Relaxed crystal structures

Be3Sb2P4 (R-3m), relaxed in r2SCAN+rVV10:
{"group": "R-3m", "cell": {"a": 3.592, "c": 42.586}, "sites": [["Be", "3a", 0, 0, 0], ["Be", "6c", 0, 0, 0.2021], ["Sb", "6c", 0, 0, 0.2643], ["P", "6c", 0, 0, 0.3626], ["P", "6c", 0, 0, 0.4739]]}

Be3Sb2P4 (P-3m1), relaxed in r2SCAN+rVV10:
{"group": "P-3m1", "cell": {"a": 3.728, "c": 28.423}, "sites": [["Sb", "2d", "1/3", "2/3", 0.031], ["Be", "2d", "1/3", "2/3", 0.1261], ["P", "2c", 0, 0, 0.137], ["P", "2c", 0, 0, 0.2154], ["Be", "2d", "2/3", "1/3", 0.2307], ["P", "2d", "2/3", "1/3", 0.3084], ["Sb", "2d", "1/3", "2/3", 0.3571], ["Be", "2d", "1/3", "2/3", 0.449], ["P", "2c", 0, 0, 0.4603]]}

Be3Sb2P4 (C2/m), relaxed in r2SCAN+rVV10:
{"group": "C2/m", "cell": {"a": 53.522, "b": 3.691, "c": 7.139, "beta": 97.66}, "sites": [["Be", "4i", 0.0329, 0, 0.1601], ["Be", "4i", 0.0358, 0, 0.6589], ["Be", "4i", 0.248, 0, 0.3705], ["Be", "4i", 0.2494, 0, 0.8767], ["Be", "4i", 0.2964, 0, 0.4184], ["Be", "4i", 0.2995, 0, 0.9274], ["Sb", "4i", 0.1481, 0, 0.7299], ["Sb", "4i", 0.1493, 0, 0.3133], ["Sb", "4i", 0.4115, 0, 0.5824], ["Sb", "4i", 0.4118, 0, 0.9984], ["P", "4i", 0.0561, 0, 0.9407], ["P", "4i", 0.0567, 0, 0.4218], ["P", "4i", 0.2253, 0, 0.0975], ["P", "4i", 0.2268, 0, 0.6043], ["P", "4i", 0.3189, 0, 0.6848], ["P", "4i", 0.32, 0, 0.2047], ["P", "4i", 0.486, 0, 0.3646], ["P", "4i", 0.4876, 0, 0.859]]}

Be3Sb2P4 (P21212), relaxed in r2SCAN+rVV10:
{"group": "P2_12_12", "cell": {"a": 4.821, "b": 4.772, "c": 15.183}, "sites": [["Be", "2a", 0, 0, -0.0001], ["Be", "2a", 0, 0, 0.165], ["Be", "2a", 0, 0, 0.8376], ["P", "4c", 0.3383, 0.8403, 0.0804], ["P", "4c", 0.165, 0.339, 0.2374], ["Sb", "4c", 0.3096, 0.2523, 0.3953]]}

BeP (P42/mnm), relaxed in r2SCAN+rVV10:
{"group": "P4_2/mnm", "cell": {"a": 4.836, "c": 4.887}, "sites": [["Be", "4d", 0, 0.5, 0.25], ["P", "4f", 0.1594, 0.1594, 0]]}

Be3Sb2P4 (P2221), relaxed in r2SCAN+rVV10:
{"group": "P222_1", "cell": {"a": 4.717, "b": 61.213, "c": 4.877}, "sites": [["Be", "2c", 0, 0.0341, 0.25], ["Be", "2c", 0, 0.0755, 0.25], ["Be", "2c", 0, 0.1182, 0.25], ["Be", "2c", 0, 0.7322, 0.25], ["Be", "2c", 0, 0.7732, 0.25], ["Be", "2c", 0, 0.8121, 0.25], ["Be", "2d", 0.5, 0.1848, 0.25], ["Be", "2d", 0.5, 0.2276, 0.25], ["Be", "2d", 0.5, 0.2679, 0.25], ["Be", "2d", 0.5, 0.8849, 0.25], ["Be", "2d", 0.5, 0.9239, 0.25], ["Be", "2d", 0.5, 0.9641, 0.25], ["Sb", "4e", 0.2493, 0.3253, 0.9404], ["Sb", "4e", 0.2505, 0.3776, 0.4367], ["Sb", "4e", 0.2497, 0.4231, 0.5615], ["Sb", "4e", 0.25, 0.4772, 0.9383], ["P", "4e", 0.1589, 0.0558, 0.5872], ["P", "4e", 0.1604, 0.2862, 0.0844], ["P", "4e", 0.1646, 0.2071, 0.0925], ["P", "4e", 0.1679, 0.1349, 0.5928], ["P", "4e", 0.3321, 0.168, 0.5928], ["P", "4e", 0.3358, 0.0959, 0.0921], ["P", "4e", 0.339, 0.2471, 0.5893], ["P", "4e", 0.3443, 0.0166, 0.079]]}

Be3P4 (C2221), relaxed in r2SCAN+rVV10:
{"group": "C222_1", "cell": {"a": 4.982, "b": 18.285, "c": 4.764}, "sites": [["Be", "4b", 0, 0.109, 0.25], ["Be", "4b", 0, 0.2516, 0.25], ["Be", "4b", 0, 0.3794, 0.25], ["P", "8c", 0.3447, 0.0553, 0.0841], ["P", "8c", 0.1556, 0.1836, 0.5868]]}

Be3Sb2P4 (I-4m2), relaxed in r2SCAN+rVV10:
{"group": "I-4m2", "cell": {"a": 11.278, "c": 5.353}, "sites": [["Be", "2a", 0, 0, 0], ["Be", "2d", 0, 0.5, 0.75], ["Be", "8h", 0.8389, 0.3389, 0.25], ["Sb", "8i", 0.1734, 0, 0.2396], ["P", "8i", 0.354, 0, 0.9787], ["P", "8g", 0.3143, 0.3143, 0]]}

Be3Sb2P4 (R3m), relaxed in r2SCAN+rVV10:
{"group": "R3m", "cell": {"a": 7.304, "c": 33.54}, "sites": [["P", "3a", 0, 0, 0.002], ["P", "9b", 0.4978, 0.5022, 0.0004], ["Be", "9b", 0.8323, 0.1677, 0.024], ["Be", "3a", 0, 0, 0.3588], ["P", "9b", 0.8393, 0.1607, 0.0886], ["P", "3a", 0, 0, 0.4247], ["Sb", "9b", 0.5052, 0.4948, 0.1299], ["Be", "3a", 0, 0, 0.1024], ["Be", "9b", 0.1665, 0.8335, 0.9727], ["Be", "3a", 0, 0, 0.6449], ["P", "9b", 0.1373, 0.8627, 0.9102], ["P", "3a", 0, 0, 0.5794], ["Sb", "9b", 0.4901, 0.5099, 0.878]]}

Be3P2 (Pn-3m), relaxed in r2SCAN+rVV10:
{"group": "Pn-3m", "origin": 2, "cell": {"a": 5.071}, "sites": [["P", "4b", 0, 0, 0], ["Be", "6d", 0.25, 0.75, 0.75]]}

Be3Sb2P4 (P-1), relaxed in r2SCAN+rVV10:
{"group": "P-1", "cell": {"a": 5.126, "b": 5.132, "c": 26.604, "alpha": 92.82, "beta": 87.12, "gamma": 91.97}, "sites": [["P", "2i", 0.3665, 0.8791, 0.0253], ["P", "2i", 0.8702, 0.384, 0.0275], ["Be", "2i", 0.1141, 0.1353, 0.0687], ["Be", "2i", 0.6008, 0.6482, 0.0688], ["P", "2i", 0.3476, 0.4016, 0.113], ["P", "2i", 0.8452, 0.9039, 0.1131], ["Sb", "2i", 0.6232, 0.2111, 0.1769], ["Sb", "2i", 0.0398, 0.6279, 0.1764], ["Sb", "2i", 0.092, 0.2415, 0.2974], ["Sb", "2i", 0.5104, 0.6587, 0.2974], ["P", "2i", 0.2852, 0.9656, 0.3605], ["P", "2i", 0.7851, 0.4657, 0.361], ["Be", "2i", 0.5333, 0.2159, 0.4041], ["Be", "2i", 0.0151, 0.7368, 0.4041], ["P", "2i", 0.2624, 0.4879, 0.4508], ["P", "2i", 0.7618, 0.9885, 0.4534], ["Be", "2i", 0.0016, 0.253, 0.4975], ["Be", "2i", 0.4997, 0.7458, 0.4975]]}

Be3Sb2P4 (P21), relaxed in r2SCAN+rVV10:
{"group": "P2_1", "cell": {"a": 5.009, "b": 5.012, "c": 14.01, "beta": 101.2}, "sites": [["Be", "2a", 0.7551, 0, 0], ["Be", "2a", 0.8248, 0.0088, 0.176], ["Be", "2a", 0.3528, 0.48, 0.1759], ["P", "2a", 0.6352, 0.3425, 0.0801], ["P", "2a", 0.9544, 0.6582, 0.0871], ["P", "2a", 0.1491, 0.2265, 0.2599], ["P", "2a", 0.6163, 0.7584, 0.2598], ["Sb", "2a", 0.9741, 0.5197, 0.378], ["Sb", "2a", 0.397, 0.9346, 0.3926]]}

Be3Sb2P4 (P1), relaxed in r2SCAN+rVV10:
{"group": "P1", "cell": {"a": 7.086, "b": 7.206, "c": 23.416, "alpha": 86.33, "beta": 89.8, "gamma": 90.32}, "sites": [["P", "1a", 0, 0, 0], ["P", "1a", 0.5009, 0.0008, -0.0024], ["P", "1a", -0.0015, 0.4958, 0.0041], ["P", "1a", 0.5014, 0.4977, -0.0008], ["P", "1a", 0.2523, -0.0118, 0.0551], ["P", "1a", 0.2542, 0.482, 0.0578], ["Be", "1a", 0.7482, -0.0116, 0.0547], ["Be", "1a", 0.747, 0.4868, 0.0577], ["Be", "1a", 0.2515, 0.2212, 0.1059], ["Be", "1a", 0.252, 0.729, 0.1046], ["P", "1a", 0.7466, 0.2233, 0.1063], ["P", "1a", 0.7462, 0.7304, 0.106], ["P", "1a", 0.0018, 0.2177, 0.1602], ["P", "1a", 0.4951, 0.2165, 0.1621], ["P", "1a", 0.0019, 0.7122, 0.1596], ["P", "1a", 0.4945, 0.7119, 0.1618], ["P", "1a", -0.0045, -0.0468, 0.2136], ["P", "1a", 0.5007, -0.0471, 0.216], ["Be", "1a", -0.0051, 0.4537, 0.2147], ["Be", "1a", 0.5012, 0.453, 0.2168], ["Be", "1a", 0.2437, -0.0573, 0.2645], ["Be", "1a", 0.7511, -0.0572, 0.2657], ["P", "1a", 0.2439, 0.4423, 0.2654], ["P", "1a", 0.7509, 0.443, 0.2669], ["P", "1a", 0.2497, 0.1795, 0.3198], ["P", "1a", 0.7436, 0.1798, 0.3206], ["P", "1a", 0.251, 0.6827, 0.3195], ["P", "1a", 0.7441, 0.6837, 0.3205], ["P", "1a", -0.0035, 0.1767, 0.3756], ["P", "1a", -0.0023, 0.6646, 0.3751], ["Be", "1a", 0.4956, 0.1824, 0.3757], ["Be", "1a", 0.4961, 0.656, 0.3755], ["Be", "1a", -0.0035, -0.0898, 0.4213], ["Be", "1a", -0.004, 0.4112, 0.428], ["P", "1a", 0.4946, -0.09, 0.417], ["P", "1a", 0.4956, 0.4082, 0.43], ["P", "1a", 0.2578, -0.0964, 0.4791], ["P", "1a", 0.733, -0.1066, 0.4781], ["P", "1a", 0.2404, 0.4045, 0.485], ["P", "1a", 0.7494, 0.3949, 0.4852], ["Be", "1a", 0.2323, 0.1416, 0.5271], ["Be", "1a", 0.7538, 0.1291, 0.5275], ["Be", "1a", 0.2399, 0.6474, 0.5298], ["Be", "1a", 0.7495, 0.6384, 0.5294], ["Be", "1a", -0.0065, -0.1187, 0.5221], ["Sb", "1a", -0.0025, 0.0701, 0.6088], ["Sb", "1a", -0.0078, 0.662, 0.6094], ["Sb", "1a", 0.4938, 0.0814, 0.5981], ["Sb", "1a", 0.4873, 0.6892, 0.6049], ["Sb", "1a", 0.1475, -0.1059, 0.7624], ["Sb", "1a", 0.534, 0.0419, 0.7778], ["Sb", "1a", 0.6675, 0.2761, 0.6864], ["Sb", "1a", 0.0361, 0.279, 0.7793], ["Sb", "1a", 0.3904, 0.5405, 0.7182], ["Sb", "1a", 0.7521, 0.7084, 0.7686], ["Sb", "1a", 0.2525, 0.3446, 0.8784], ["Sb", "1a", 0.2436, 0.7366, 0.8772], ["Sb", "1a", 0.7634, 0.1765, 0.8717], ["Sb", "1a", 0.7643, 0.7772, 0.8883], ["Be", "1a", 0.0247, 0.2616, 0.9565], ["Be", "1a", 0.5053, 0.2592, 0.9517], ["Be", "1a", 0.0223, 0.7528, 0.9593], ["Be", "1a", 0.4884, 0.7579, 0.9549]]}

Be3Sb2P4 (P21/m), relaxed in r2SCAN+rVV10:
{"group": "P2_1/m", "cell": {"a": 7.019, "b": 3.741, "c": 26.738, "beta": 90.74}, "sites": [["Be", "2e", 0.8737, 0.25, 0.0031], ["Be", "2e", 0.3767, 0.25, 0.0045], ["P", "2e", 0.8758, 0.75, 0.0465], ["P", "2e", 0.3789, 0.75, 0.0481], ["Be", "2e", 0.1265, 0.75, 0.0966], ["Be", "2e", 0.6332, 0.75, 0.0972], ["P", "2e", 0.1283, 0.25, 0.1371], ["P", "2e", 0.6354, 0.25, 0.1374], ["P", "2e", 0.885, 0.25, 0.1917], ["P", "2e", 0.3839, 0.25, 0.1887], ["Be", "2e", 0.8867, 0.75, 0.2344], ["Be", "2e", 0.3861, 0.75, 0.2289], ["P", "2e", 0.1482, 0.75, 0.2762], ["P", "2e", 0.6291, 0.75, 0.276], ["Sb", "2e", 0.1818, 0.25, 0.3392], ["Sb", "2e", 0.6038, 0.25, 0.3392], ["Sb", "2e", 0.4137, 0.75, 0.4679], ["Sb", "2e", 0.9086, 0.25, 0.4688]]}

Be3Sb2P4 (P21/m), relaxed in r2SCAN+rVV10:
{"group": "P2_1/m", "cell": {"a": 7.05, "b": 3.729, "c": 53.152, "beta": 90.23}, "sites": [["P", "2e", 0.0004, 0.25, 0.0126], ["P", "2e", 0.5004, 0.25, 0.0126], ["Be", "2e", 0.2512, 0.25, 0.0346], ["Be", "2e", 0.7509, 0.25, 0.0346], ["P", "2e", 0.252, 0.75, 0.0554], ["P", "2e", 0.7514, 0.75, 0.0554], ["P", "2e", 0.0025, 0.75, 0.0819], ["P", "2e", 0.5025, 0.75, 0.082], ["Be", "2e", 0.0031, 0.25, 0.1021], ["Be", "2e", 0.5031, 0.25, 0.1024], ["P", "2e", 0.2524, 0.25, 0.1272], ["P", "2e", 0.7553, 0.25, 0.1272], ["Be", "2e", 0.2532, 0.75, 0.1492], ["Be", "2e", 0.7559, 0.75, 0.1492], ["Be", "2e", 0.0046, 0.25, 0.1531], ["Be", "2e", 0.5047, 0.25, 0.1525], ["P", "2e", 0.0053, 0.75, 0.1752], ["P", "2e", 0.5054, 0.75, 0.1744], ["Be", "2e", 0.2594, 0.75, 0.1996], ["Be", "2e", 0.7528, 0.75, 0.1996], ["P", "2e", 0.2603, 0.25, 0.22], ["P", "2e", 0.7531, 0.25, 0.22], ["P", "2e", 0.0077, 0.25, 0.2458], ["P", "2e", 0.5074, 0.25, 0.2473], ["Be", "2e", 0.0085, 0.75, 0.266], ["Be", "2e", 0.5078, 0.75, 0.2689], ["P", "2e", 0.249, 0.75, 0.2898], ["P", "2e", 0.7685, 0.75, 0.2896], ["Sb", "2e", 0.22, 0.25, 0.3216], ["Sb", "2e", 0.7996, 0.25, 0.3214], ["Sb", "2e", 0.0249, 0.75, 0.3857], ["Sb", "2e", 0.5229, 0.25, 0.3868], ["Sb", "2e", 0.1978, 0.25, 0.4181], ["Sb", "2e", 0.705, 0.75, 0.4182], ["Sb", "2e", 0.4128, 0.75, 0.4839], ["Sb", "2e", 0.9093, 0.25, 0.4842]]}

Be3SbP4 (P21/m), relaxed in r2SCAN+rVV10:
{"group": "P2_1/m", "cell": {"a": 6.99, "b": 3.7, "c": 21.469, "beta": 90.04}, "sites": [["Be", "2e", 0.8736, 0.25, 0.0037], ["Be", "2e", 0.3764, 0.25, 0.0054], ["P", "2e", 0.8736, 0.75, 0.0582], ["P", "2e", 0.3767, 0.75, 0.0602], ["Be", "2e", 0.1221, 0.75, 0.1207], ["Be", "2e", 0.6285, 0.75, 0.1215], ["P", "2e", 0.122, 0.25, 0.1717], ["P", "2e", 0.6288, 0.25, 0.1722], ["P", "2e", 0.8762, 0.25, 0.2397], ["P", "2e", 0.3749, 0.25, 0.2362], ["Be", "2e", 0.877, 0.75, 0.2933], ["Be", "2e", 0.3744, 0.75, 0.2868], ["P", "2e", 0.1349, 0.75, 0.3462], ["P", "2e", 0.6169, 0.75, 0.345], ["Sb", "2e", 0.1636, 0.25, 0.4253], ["Sb", "2e", 0.5883, 0.25, 0.4237]]}

Be3Sb2P4 (P21/m), relaxed in r2SCAN+rVV10:
{"group": "P2_1/m", "cell": {"a": 6.962, "b": 3.753, "c": 26.367, "beta": 93.4}, "sites": [["Be", "2e", 0.8741, 0.25, 0.0032], ["Be", "2e", 0.3777, 0.25, 0.0047], ["P", "2e", 0.8838, 0.75, 0.0472], ["P", "2e", 0.3878, 0.75, 0.0489], ["Be", "2e", 0.1439, 0.75, 0.0984], ["Be", "2e", 0.6506, 0.75, 0.0993], ["P", "2e", 0.153, 0.25, 0.1394], ["P", "2e", 0.6598, 0.25, 0.1401], ["P", "2e", 0.9201, 0.25, 0.1952], ["P", "2e", 0.4171, 0.25, 0.1925], ["Be", "2e", 0.9305, 0.75, 0.2383], ["Be", "2e", 0.4253, 0.75, 0.2332], ["P", "2e", 0.1969, 0.75, 0.2822], ["P", "2e", 0.6798, 0.75, 0.2802], ["Sb", "2e", 0.2435, 0.25, 0.3461], ["Sb", "2e", 0.6665, 0.25, 0.344], ["Sb", "2e", 0.5342, 0.75, 0.4622], ["Sb", "2e", 0.9564, 0.75, 0.4614]]}

Be3Sb2P4 (P-1), relaxed in r2SCAN+rVV10:
{"group": "P-1", "cell": {"a": 6.958, "b": 7.361, "c": 27.437, "alpha": 93.85, "beta": 93.62, "gamma": 90.03}, "sites": [["Be", "2i", 0.8744, 0.1258, 0.0028], ["Be", "2i", 0.8744, 0.626, 0.0029], ["Be", "2i", 0.3774, 0.1259, 0.0041], ["Be", "2i", 0.3774, 0.6261, 0.0042], ["P", "2i", 0.8849, 0.3865, 0.0459], ["P", "2i", 0.885, 0.8869, 0.046], ["P", "2i", 0.3883, 0.3866, 0.0474], ["P", "2i", 0.3883, 0.887, 0.0475], ["Be", "2i", 0.1456, 0.3986, 0.0951], ["Be", "2i", 0.1457, 0.8992, 0.0952], ["Be", "2i", 0.652, 0.3985, 0.0957], ["Be", "2i", 0.652, 0.8991, 0.0957], ["P", "2i", 0.1556, 0.1591, 0.1357], ["P", "2i", 0.1555, 0.6588, 0.1353], ["P", "2i", 0.6621, 0.1589, 0.1361], ["P", "2i", 0.6621, 0.6588, 0.1356], ["P", "2i", 0.9226, 0.1723, 0.1891], ["P", "2i", 0.9225, 0.6722, 0.1886], ["P", "2i", 0.421, 0.1717, 0.1865], ["P", "2i", 0.4209, 0.6715, 0.186], ["Be", "2i", 0.9328, 0.4338, 0.2312], ["Be", "2i", 0.9332, 0.9319, 0.2312], ["Be", "2i", 0.4314, 0.4326, 0.2263], ["Be", "2i", 0.4306, 0.9307, 0.2263], ["P", "2i", 0.2014, 0.4462, 0.2725], ["P", "2i", 0.2013, 0.9403, 0.2728], ["P", "2i", 0.6846, 0.4462, 0.2726], ["P", "2i", 0.6844, 0.9401, 0.2722], ["Sb", "2i", 0.2462, 0.209, 0.3336], ["Sb", "2i", 0.2462, 0.7085, 0.3361], ["Sb", "2i", 0.6709, 0.2079, 0.3334], ["Sb", "2i", 0.6721, 0.7096, 0.3358], ["Sb", "2i", 0.9501, 0.4317, 0.4504], ["Sb", "2i", 0.5309, 0.431, 0.451], ["Sb", "2i", 0.4446, 0.0446, 0.451], ["Sb", "2i", 0.025, 0.0435, 0.4504]]}

Be3Sb2P4 (P21/c), relaxed in r2SCAN+rVV10:
{"group": "P2_1/c", "cell": {"a": 25.823, "b": 7.174, "c": 7.51, "beta": 94.08}, "sites": [["Be", "4e", 0.0258, 0.2491, 0.1312], ["Be", "4e", 0.1152, 0.5741, 0.9034], ["Be", "4e", 0.212, 0.0736, 0.9269], ["Be", "4e", 0.3022, 0.7484, 0.7007], ["Be", "4e", 0.3508, 0.221, 0.9595], ["Be", "4e", 0.4532, 0.5793, 0.2633], ["Sb", "4e", 0.129, 0.5895, 0.4066], ["Sb", "4e", 0.1975, 0.0897, 0.4237], ["Sb", "4e", 0.408, 0.0217, 0.4947], ["Sb", "4e", 0.4655, 0.5898, 0.7189], ["P", "4e", 0.0176, 0.7495, 0.1294], ["P", "4e", 0.0715, 0.5087, 0.1293], ["P", "4e", 0.0715, 0.5093, 0.656], ["P", "4e", 0.2553, 0.0084, 0.1766], ["P", "4e", 0.2554, 0.0077, 0.6988], ["P", "4e", 0.3089, 0.2497, 0.7001], ["P", "4e", 0.3455, 0.7476, 0.962], ["P", "4e", 0.4004, 0.5208, 0.4603]]}
